Relaxed structures: Fr12Ga17Sn

A second Sn atom was put on Ga sites at different distances from the first, in Sn-doped Fr2Ga3. All runs used one cell of 30 atoms, in which the atoms and the lattice relaxed.

Fr12Ga17Sn (Cm), relaxed in r2SCAN:
{"group": "Cm", "cell": {"a": 9.016, "b": 17.272, "c": 14.141, "beta": 106.95}, "sites": [["Fr", "4b", 0.0008, 0.391, 0.0045], ["Fr", "4b", 0.1655, 0.109, 0.3316], ["Fr", "4b", 0.1665, 0.2523, 0.8347], ["Fr", "4b", 0.3351, 0.2521, 0.1681], ["Fr", "4b", 0.3364, 0.3903, 0.6651], ["Fr", "4b", 0.4984, 0.2475, 0.4971], ["Ga", "2a", 0.0694, 0.5, 0.4286], ["Ga", "2a", 0.1031, 0, 0.9061], ["Ga", "2a", 0.1358, 0, 0.5676], ["Ga", "2a", 0.1968, 0, 0.0984], ["Ga", "2a", 0.2235, 0, 0.7607], ["Ga", "2a", 0.2652, 0.5, 0.2375], ["Ga", "2a", 0.3228, 0.5, 0.913], ["Ga", "2a", 0.3573, 0.5, 0.4291], ["Ga", "2a", 0.4094, 0.5, 0.1022], ["Ga", "2a", 0.4203, 0, 0.5604], ["Ga", "2a", 0.4765, 0, 0.2376], ["Ga", "4b", 0.008, 0.119, 0.0038], ["Ga", "4b", 0.1675, 0.3816, 0.3331], ["Ga", "4b", 0.3175, 0.1202, 0.6596], ["Sn", "2a", 0.0286, 0.5, 0.7635]]}

Fr12Ga17Sn (Cm), relaxed in PBEsol:
{"group": "Cm", "cell": {"a": 8.901, "b": 16.816, "c": 14.049, "beta": 108.22}, "sites": [["Fr", "4b", 0.0015, 0.251, 0.5028], ["Fr", "4b", 0.1651, 0.1108, 0.3352], ["Fr", "4b", 0.1651, 0.249, 0.832], ["Fr", "4b", 0.3335, 0.2485, 0.1654], ["Fr", "4b", 0.3341, 0.39, 0.6682], ["Fr", "4b", 0.4987, 0.1102, 0.9957], ["Ga", "2a", 0.0263, 0.5, 0.7641], ["Ga", "2a", 0.0789, 0.5, 0.4399], ["Ga", "2a", 0.0922, 0, 0.8978], ["Ga", "2a", 0.14, 0, 0.5694], ["Ga", "2a", 0.1792, 0, 0.089], ["Ga", "2a", 0.2352, 0, 0.7628], ["Ga", "2a", 0.2776, 0.5, 0.2393], ["Ga", "2a", 0.303, 0.5, 0.9003], ["Ga", "2a", 0.3644, 0.5, 0.4329], ["Ga", "2a", 0.3966, 0.5, 0.0942], ["Ga", "2a", 0.4297, 0, 0.5709], ["Ga", "4b", 0.1792, 0.3745, 0.3395], ["Ga", "4b", 0.333, 0.1229, 0.6672], ["Ga", "4b", 0.4938, 0.3763, 0.9965], ["Sn", "2a", 0.4692, 0, 0.2347]]}

Fr6Ga8Sn (Cm), close pair, relaxed in r2SCAN:
{"group": "Cm", "cell": {"a": 9.205, "b": 16.828, "c": 14.409, "beta": 104.76}, "sites": [["Fr", "4b", 0.005, 0.2537, 0.5067], ["Fr", "4b", 0.1617, 0.2474, 0.8299], ["Fr", "4b", 0.1719, 0.1125, 0.3379], ["Fr", "4b", 0.3305, 0.2554, 0.1631], ["Fr", "4b", 0.3342, 0.3889, 0.6701], ["Fr", "4b", 0.489, 0.1105, 0.9918], ["Ga", "2a", 0.0135, 0.5, 0.7599], ["Ga", "2a", 0.083, 0, 0.8923], ["Ga", "2a", 0.0872, 0.5, 0.4454], ["Ga", "2a", 0.1508, 0, 0.5726], ["Ga", "2a", 0.1773, 0, 0.0779], ["Ga", "2a", 0.2294, 0, 0.7595], ["Ga", "2a", 0.3004, 0.5, 0.8967], ["Ga", "2a", 0.3701, 0.5, 0.4422], ["Ga", "2a", 0.4002, 0.5, 0.0811], ["Ga", "2a", 0.434, 0, 0.5737], ["Ga", "4b", 0.1815, 0.3755, 0.3487], ["Ga", "4b", 0.3307, 0.1215, 0.6663], ["Ga", "4b", 0.4937, 0.3778, 0.9913], ["Sn", "2a", 0.2842, 0.5, 0.24], ["Sn", "2a", 0.4733, 0, 0.247]]}

Fr6Ga8Sn (Cm), close pair, relaxed in PBEsol:
{"group": "Cm", "cell": {"a": 9.069, "b": 16.373, "c": 14.292, "beta": 105.49}, "sites": [["Fr", "4b", 0.0099, 0.3883, 0.0081], ["Fr", "4b", 0.1653, 0.1121, 0.3304], ["Fr", "4b", 0.1689, 0.2465, 0.8361], ["Fr", "4b", 0.328, 0.3866, 0.6603], ["Fr", "4b", 0.3372, 0.2516, 0.17], ["Fr", "4b", 0.4953, 0.2475, 0.4933], ["Ga", "2a", 0.0638, 0.5, 0.4258], ["Ga", "2a", 0.0994, 0, 0.9183], ["Ga", "2a", 0.1298, 0, 0.557], ["Ga", "2a", 0.2022, 0, 0.105], ["Ga", "2a", 0.2706, 0.5, 0.2401], ["Ga", "2a", 0.3168, 0.5, 0.9206], ["Ga", "2a", 0.3513, 0.5, 0.4287], ["Ga", "2a", 0.4144, 0, 0.5554], ["Ga", "2a", 0.4167, 0.5, 0.1081], ["Ga", "2a", 0.4822, 0, 0.2376], ["Ga", "4b", 0.0049, 0.1258, 0.0082], ["Ga", "4b", 0.1682, 0.3751, 0.3334], ["Ga", "4b", 0.3227, 0.1286, 0.6534], ["Sn", "2a", 0.035, 0.5, 0.7565], ["Sn", "2a", 0.2172, 0, 0.7605]]}

Fr6Ga8Sn (Cm), middle pair, relaxed in r2SCAN:
{"group": "Cm", "cell": {"a": 9.279, "b": 16.784, "c": 14.326, "beta": 104.28}, "sites": [["Fr", "4b", 0.005, 0.3891, 0.9935], ["Fr", "4b", 0.1664, 0.2392, 0.8332], ["Fr", "4b", 0.1669, 0.112, 0.3334], ["Fr", "4b", 0.3277, 0.3891, 0.6729], ["Fr", "4b", 0.3343, 0.2508, 0.1625], ["Fr", "4b", 0.4992, 0.2493, 0.5042], ["Ga", "2a", 0.0173, 0.5, 0.7604], ["Ga", "2a", 0.0645, 0.5, 0.4363], ["Ga", "2a", 0.0943, 0, 0.8998], ["Ga", "2a", 0.1578, 0, 0.5813], ["Ga", "2a", 0.1755, 0, 0.0849], ["Ga", "2a", 0.238, 0, 0.7663], ["Ga", "2a", 0.2697, 0.5, 0.2307], ["Ga", "2a", 0.3154, 0.5, 0.9062], ["Ga", "2a", 0.4019, 0.5, 0.0938], ["Ga", "2a", 0.4316, 0, 0.573], ["Ga", "4b", 0.1675, 0.3741, 0.3337], ["Ga", "4b", 0.339, 0.1219, 0.6688], ["Ga", "4b", 0.4939, 0.3781, 0.9976], ["Sn", "2a", 0.3596, 0.5, 0.4304], ["Sn", "2a", 0.475, 0, 0.2369]]}

Fr6Ga8Sn (Cm), middle pair, relaxed in PBEsol:
{"group": "Cm", "cell": {"a": 9.139, "b": 16.325, "c": 14.201, "beta": 105.16}, "sites": [["Fr", "4b", 0.0018, 0.3879, 0.9944], ["Fr", "4b", 0.1663, 0.1131, 0.3334], ["Fr", "4b", 0.1668, 0.2424, 0.8333], ["Fr", "4b", 0.3319, 0.3878, 0.6722], ["Fr", "4b", 0.3334, 0.2503, 0.1625], ["Fr", "4b", 0.5, 0.2492, 0.5042], ["Ga", "2a", 0.0253, 0.5, 0.7645], ["Ga", "2a", 0.0652, 0.5, 0.4367], ["Ga", "2a", 0.0927, 0, 0.899], ["Ga", "2a", 0.1555, 0, 0.5802], ["Ga", "2a", 0.1775, 0, 0.0866], ["Ga", "2a", 0.2409, 0, 0.7678], ["Ga", "2a", 0.268, 0.5, 0.2299], ["Ga", "2a", 0.3082, 0.5, 0.9022], ["Ga", "2a", 0.3986, 0.5, 0.092], ["Ga", "2a", 0.4345, 0, 0.5747], ["Ga", "4b", 0.167, 0.3705, 0.3333], ["Ga", "4b", 0.3399, 0.1254, 0.6702], ["Ga", "4b", 0.4931, 0.3746, 0.9964], ["Sn", "2a", 0.3642, 0.5, 0.4318], ["Sn", "2a", 0.4689, 0, 0.2349]]}

Fr6Ga8Sn (Cm), far pair, relaxed in r2SCAN:
{"group": "Cm", "cell": {"a": 9.204, "b": 16.809, "c": 14.408, "beta": 104.52}, "sites": [["Fr", "4b", 0.0143, 0.3889, 0.0075], ["Fr", "4b", 0.1659, 0.2437, 0.8338], ["Fr", "4b", 0.1673, 0.1113, 0.3338], ["Fr", "4b", 0.3268, 0.3885, 0.6613], ["Fr", "4b", 0.3413, 0.2524, 0.1724], ["Fr", "4b", 0.4958, 0.2456, 0.4953], ["Ga", "2a", 0.0657, 0.5, 0.4258], ["Ga", "2a", 0.1278, 0, 0.5607], ["Ga", "2a", 0.2042, 0, 0.1079], ["Ga", "2a", 0.2186, 0, 0.7462], ["Ga", "2a", 0.2738, 0.5, 0.2417], ["Ga", "2a", 0.3174, 0.5, 0.9239], ["Ga", "2a", 0.3501, 0.5, 0.428], ["Ga", "2a", 0.4109, 0, 0.5545], ["Ga", "2a", 0.4207, 0.5, 0.1093], ["Ga", "2a", 0.4899, 0, 0.2397], ["Ga", "4b", 0.0048, 0.1231, 0.0118], ["Ga", "4b", 0.1704, 0.3782, 0.3343], ["Ga", "4b", 0.3119, 0.1233, 0.6516], ["Sn", "2a", 0.0154, 0.5, 0.7517], ["Sn", "2a", 0.1089, 0, 0.9073]]}

Fr6Ga8Sn (Cm), far pair, relaxed in PBEsol:
{"group": "Cm", "cell": {"a": 9.059, "b": 16.379, "c": 14.3, "beta": 105.41}, "sites": [["Fr", "4b", 0.0114, 0.3878, 0.0081], ["Fr", "4b", 0.1652, 0.2479, 0.8332], ["Fr", "4b", 0.1667, 0.1121, 0.3336], ["Fr", "4b", 0.3295, 0.3875, 0.6597], ["Fr", "4b", 0.3392, 0.2509, 0.1721], ["Fr", "4b", 0.4975, 0.2475, 0.4951], ["Ga", "2a", 0.0659, 0.5, 0.4266], ["Ga", "2a", 0.13, 0, 0.5604], ["Ga", "2a", 0.2032, 0, 0.1087], ["Ga", "2a", 0.2222, 0, 0.7475], ["Ga", "2a", 0.2723, 0.5, 0.241], ["Ga", "2a", 0.3092, 0.5, 0.9213], ["Ga", "2a", 0.3533, 0.5, 0.4291], ["Ga", "2a", 0.4142, 0, 0.5557], ["Ga", "2a", 0.4174, 0.5, 0.1087], ["Ga", "2a", 0.4848, 0, 0.2383], ["Ga", "4b", 0.001, 0.1272, 0.0103], ["Ga", "4b", 0.169, 0.3748, 0.3338], ["Ga", "4b", 0.3181, 0.1272, 0.6544], ["Sn", "2a", 0.026, 0.5, 0.7561], ["Sn", "2a", 0.1062, 0, 0.9061]]}

Fr2Ga3 (Cm), relaxed in r2SCAN:
{"group": "Cm", "cell": {"a": 8.914, "b": 17.292, "c": 14.092, "beta": 108.42}, "sites": [["Fr", "4b", 0.0005, 0.3911, 0.9999], ["Fr", "4b", 0.1666, 0.2496, 0.8333], ["Fr", "4b", 0.1667, 0.1089, 0.3333], ["Fr", "4b", 0.3328, 0.3911, 0.6667], ["Fr", "4b", 0.3335, 0.2498, 0.1666], ["Fr", "4b", 0.4999, 0.2503, 0.5], ["Ga", "2a", 0.0279, 0.5, 0.7638], ["Ga", "2a", 0.0695, 0.5, 0.4308], ["Ga", "2a", 0.0972, 0, 0.9025], ["Ga", "2a", 0.1386, 0, 0.5696], ["Ga", "2a", 0.1948, 0, 0.0971], ["Ga", "2a", 0.2361, 0, 0.7641], ["Ga", "2a", 0.2639, 0.5, 0.2359], ["Ga", "2a", 0.3054, 0.5, 0.9029], ["Ga", "2a", 0.3613, 0.5, 0.4305], ["Ga", "2a", 0.4031, 0.5, 0.0976], ["Ga", "2a", 0.4303, 0, 0.5691], ["Ga", "2a", 0.4721, 0, 0.2361], ["Ga", "4b", 0.1667, 0.383, 0.3333], ["Ga", "4b", 0.3335, 0.117, 0.6667], ["Ga", "4b", 0.4998, 0.383, 0]]}

Fr2Ga3 (Cm), relaxed in PBEsol:
{"group": "Cm", "cell": {"a": 8.848, "b": 16.669, "c": 13.982, "beta": 108.44}, "sites": [["Fr", "4b", 0.0008, 0.3897, 0], ["Fr", "4b", 0.1666, 0.2494, 0.8333], ["Fr", "4b", 0.1667, 0.1103, 0.3333], ["Fr", "4b", 0.3325, 0.3897, 0.6667], ["Fr", "4b", 0.3336, 0.2497, 0.1667], ["Fr", "4b", 0.4998, 0.2504, 0.5], ["Ga", "2a", 0.0293, 0.5, 0.7644], ["Ga", "2a", 0.0689, 0.5, 0.4314], ["Ga", "2a", 0.0977, 0, 0.9018], ["Ga", "2a", 0.1372, 0, 0.5689], ["Ga", "2a", 0.1961, 0, 0.0977], ["Ga", "2a", 0.2356, 0, 0.7648], ["Ga", "2a", 0.2645, 0.5, 0.2352], ["Ga", "2a", 0.3041, 0.5, 0.9023], ["Ga", "2a", 0.3626, 0.5, 0.4312], ["Ga", "2a", 0.4026, 0.5, 0.0983], ["Ga", "2a", 0.4307, 0, 0.5684], ["Ga", "2a", 0.4708, 0, 0.2355], ["Ga", "4b", 0.1666, 0.3789, 0.3333], ["Ga", "4b", 0.3336, 0.1211, 0.6667], ["Ga", "4b", 0.4998, 0.3789, 0]]}
